Relaxed structures: F-43m GaSb(110) on Pnma GeS(100)

3 cells of GaSb(110) on 5 of GeS(100), with [1-10] along [001]; the film is strained by +2.1% and −1.7% in the plane and +0.4% along its normal. The learned potential PET-MAD placed the film on the substrate, for up to three pairs of terminations. DFT then relaxed up to 6 Å on each side of the interface, with the rest of the substrate held and the rest of the film rigid, and the same atoms of each slab alone.

The strained slab of F-43m GaSb(110) alone (33 Ga and 33 Sb atoms), relaxed in r2SCAN+rVV10:
66
Lattice="0 4.4093 0 -18.0104 0 0 0 0 35.84" pbc="T T F"
Sb -14.641 1.684 6.806
Sb -8.638 1.683 6.806
Sb -2.634 1.683 6.806
Ga -15.898 3.888 7.564
Ga -9.895 3.888 7.564
Ga -3.892 3.888 7.564
Ga -13.382 1.685 9.162
Ga -7.378 1.684 9.162
Ga -1.375 1.685 9.162
Sb -17.881 3.889 9.274
Sb -11.877 3.889 9.275
Sb -5.874 3.889 9.275
Sb -14.844 1.683 11.393
Sb -8.841 1.682 11.393
Sb -2.837 1.682 11.393
Ga -16.338 3.887 11.435
Ga -10.334 3.887 11.436
Ga -4.331 3.887 11.435
Ga -13.348 1.678 13.583
Ga -7.345 1.678 13.583
Ga -1.341 1.678 13.583
Sb -17.866 3.882 13.583
Sb -11.863 3.882 13.583
Sb -5.859 3.882 13.583
Sb -14.864 1.677 15.752
Sb -8.861 1.677 15.752
Sb -2.857 1.677 15.752
Ga -16.35 3.883 15.752
Ga -10.347 3.883 15.752
Ga -4.343 3.883 15.752
Ga -13.348 1.678 17.921
Ga -7.345 1.678 17.921
Ga -1.341 1.678 17.921
Sb -17.866 3.882 17.921
Sb -11.863 3.882 17.921
Sb -5.859 3.882 17.921
Sb -14.864 1.677 20.09
Sb -8.861 1.677 20.09
Sb -2.857 1.677 20.09
Ga -16.35 3.883 20.09
Ga -10.347 3.883 20.09
Ga -4.343 3.883 20.09
Ga -13.348 1.678 22.259
Ga -7.345 1.678 22.259
Ga -1.341 1.678 22.259
Sb -17.866 3.882 22.259
Sb -11.863 3.882 22.259
Sb -5.859 3.882 22.259
Sb -14.841 1.685 24.447
Sb -8.838 1.685 24.447
Sb -2.834 1.685 24.447
Ga -16.335 3.89 24.412
Ga -10.332 3.89 24.412
Ga -4.328 3.89 24.412
Sb -17.881 3.896 26.562
Sb -11.878 3.896 26.562
Sb -5.874 3.896 26.562
Ga -13.375 1.693 26.688
Ga -7.371 1.693 26.688
Ga -1.368 1.693 26.688
Ga -15.898 3.89 28.272
Ga -9.895 3.89 28.272
Ga -3.891 3.89 28.272
Sb -14.645 1.686 29.032
Sb -8.642 1.686 29.032
Sb -2.638 1.686 29.032
